Relaxed crystal structures

Ba2EuNbO6 (I4/m), relaxed in r2SCAN:
{"group": "I4/m", "cell": {"a": 5.989, "c": 8.616}, "sites": [["Ba", "4d", 0, 0.5, 0.25], ["Eu", "2a", 0, 0, 0], ["Nb", "2b", 0, 0, 0.5], ["O", "4e", 0, 0, 0.2678], ["O", "8h", 0.2283, 0.3059, 0]]}

RbNaEuNbO5 (P4/nmm), relaxed in r2SCAN:
{"group": "P4/nmm", "origin": 2, "cell": {"a": 5.722, "c": 8.253}, "sites": [["Rb", "2a", 0.75, 0.25, 0], ["Na", "2c", 0.25, 0.25, 0.2433], ["Eu", "2b", 0.75, 0.25, 0.5], ["Nb", "2c", 0.25, 0.25, 0.7378], ["O", "2c", 0.25, 0.25, 0.9604], ["O", "8j", 0.0191, 0.0191, 0.6677]]}

NaEuAlNbO6 (Cm), relaxed in r2SCAN:
{"group": "Cm", "cell": {"a": 9.273, "b": 5.41, "c": 5.42, "beta": 125.33}, "sites": [["Na", "2a", 0, 0, 0], ["Eu", "2a", 0.496, 0, 0.4772], ["Al", "2a", 0.7499, 0, 0.2423], ["Nb", "2a", 0.2484, 0, 0.7415], ["O", "2a", 0.5062, 0, 0.9155], ["O", "2a", 0.9964, 0, 0.5611], ["O", "4b", 0.2104, 0.2593, 0.4525], ["O", "4b", 0.2935, 0.25, 0.047]]}

K2EuNbO4S (P4/nmm), relaxed in r2SCAN:
{"group": "P4/nmm", "origin": 2, "cell": {"a": 5.72, "c": 10.872}, "sites": [["K", "2a", 0.75, 0.25, 0], ["K", "2c", 0.25, 0.25, 0.2526], ["Eu", "2b", 0.75, 0.25, 0.5], ["Nb", "2c", 0.25, 0.25, 0.6821], ["S", "2c", 0.25, 0.25, 0.9032], ["O", "8j", 0.0247, 0.0247, 0.6254]]}

SrEuMgNbO6 (Cm), relaxed in r2SCAN:
{"group": "Cm", "cell": {"a": 9.673, "b": 5.6, "c": 5.632, "beta": 125.62}, "sites": [["Sr", "2a", 0, 0, 0], ["Eu", "2a", 0.4973, 0, 0.4695], ["Mg", "2a", 0.7501, 0, 0.2434], ["Nb", "2a", 0.2487, 0, 0.7425], ["O", "2a", 0.4935, 0, 0.88], ["O", "2a", 0.0083, 0, 0.577], ["O", "4b", 0.202, 0.2585, 0.4654], ["O", "4b", 0.3036, 0.2345, 0.0551]]}

KEuAlNbO6 (P1), relaxed in r2SCAN:
{"group": "P1", "cell": {"a": 5.437, "b": 5.437, "c": 5.464, "alpha": 119.51, "beta": 119.7, "gamma": 90.14}, "sites": [["K", "1a", 0, 0, 0], ["Eu", "1a", 0.4858, 0.4872, 0.0004], ["Al", "1a", 0.7507, 0.2506, 0.5013], ["Nb", "1a", 0.2504, 0.7511, 0.5011], ["O", "1a", 0.0195, 0.4882, 0.9919], ["O", "1a", 0.0371, 0.0455, 0.5083], ["O", "1a", 0.4928, 0.4833, 0.5541], ["O", "1a", 0.5004, 0.0337, 0.0095], ["O", "1a", 0.5288, 0.9509, 0.4658], ["O", "1a", 0.9502, 0.5231, 0.4774]]}

Li2EuNbO2N2 (Fmm2), relaxed in r2SCAN:
{"group": "Fmm2", "cell": {"a": 6.881, "b": 8.16, "c": 6.842}, "sites": [["Nb", "4a", 0, 0, 0], ["Eu", "4a", 0, 0, 0.4732], ["Li", "8b", 0.25, 0.25, 0.2486], ["N", "8d", 0.2106, 0, 0.1786], ["O", "8c", 0, 0.2196, 0.888]]}

EuMg2NbN4 (Fmm2), relaxed in r2SCAN:
{"group": "Fmm2", "cell": {"a": 7.287, "b": 8.06, "c": 7.299}, "sites": [["Nb", "4a", 0, 0, 0], ["Eu", "4a", 0, 0, 0.4702], ["Mg", "8b", 0.25, 0.25, 0.2385], ["N", "8d", 0.213, 0, 0.1588], ["N", "8c", 0, 0.2201, 0.8802]]}
